Relaxed crystal structures

SrSnSe2 (P21/m), relaxed in r2SCAN+rVV10:
{"group": "P2_1/m", "cell": {"a": 4.396, "b": 4.315, "c": 12.32, "beta": 89.22}, "sites": [["Sr", "2e", 0.2523, 0.25, 0.3714], ["Se", "2e", 0.754, 0.75, 0.3729], ["Sn", "2e", 0.7717, 0.75, 0.1245], ["Se", "2e", 0.1963, 0.25, 0.1222]]}

SrSnSe2 (Pm), relaxed in r2SCAN+rVV10:
{"group": "Pm", "cell": {"a": 4.399, "b": 4.315, "c": 6.196, "beta": 90.83}, "sites": [["Sn", "1a", 0.05, 0, 0.03], ["Sr", "1b", 0.53, 0.5, 0.5105], ["Se", "1b", 0.4768, 0.5, 0.0124], ["Se", "1a", 0.0318, 0, 0.4796]]}

SrSnSe2 (C2/c), relaxed in r2SCAN+rVV10:
{"group": "C2/c", "cell": {"a": 8.846, "b": 8.71, "c": 7.641, "beta": 126.29}, "sites": [["Sn", "4e", 0, 0.1398, 0.25], ["Sr", "4e", 0, 0.6222, 0.25], ["Se", "8f", 0.2316, 0.3536, 0.2507]]}

Ca3Sn2Se5 (R-3m), relaxed in r2SCAN+rVV10:
{"group": "R-3m", "cell": {"a": 4.205, "c": 51.821}, "sites": [["Se", "3a", 0, 0, 0], ["Sn", "6c", 0, 0, 0.2995], ["Se", "6c", 0, 0, 0.4019], ["Ca", "6c", 0, 0, 0.1012], ["Se", "6c", 0, 0, 0.1994], ["Ca", "3b", 0, 0, 0.5]]}

Ba2Sn2Se3S (Pm), relaxed in r2SCAN+rVV10:
{"group": "Pm", "cell": {"a": 4.499, "b": 8.937, "c": 6.258, "beta": 106.42}, "sites": [["Sn", "2c", 0.065, 0.2432, 0.045], ["Ba", "1a", 0.6872, 0, 0.5831], ["Ba", "1b", 0.6953, 0.5, 0.5831], ["S", "1a", 0.4087, 0, 0.0315], ["Se", "1b", 0.4202, 0.5, 0.0267], ["Se", "2c", 0.1529, 0.2489, 0.4724]]}

MgSnSe2 (R-3m), relaxed in r2SCAN+rVV10:
{"group": "R-3m", "cell": {"a": 4.053, "c": 20.15}, "sites": [["Mg", "3a", 0, 0, 0], ["Sn", "3b", 0, 0, 0.5], ["Se", "6c", 0, 0, 0.2595]]}

SrSnSe2 (Cc), relaxed in optB86b-vdW:
{"group": "Cc", "cell": {"a": 13.797, "b": 6.167, "c": 6.165, "beta": 116.57}, "sites": [["Sn", "4a", 0.0125, 0.2357, 0.0425], ["Se", "4a", 0.0048, 0.2321, 0.5046], ["Se", "4a", 0.2448, 0.2496, 0.2627], ["Sr", "4a", 0.2539, 0.2496, 0.7708]]}
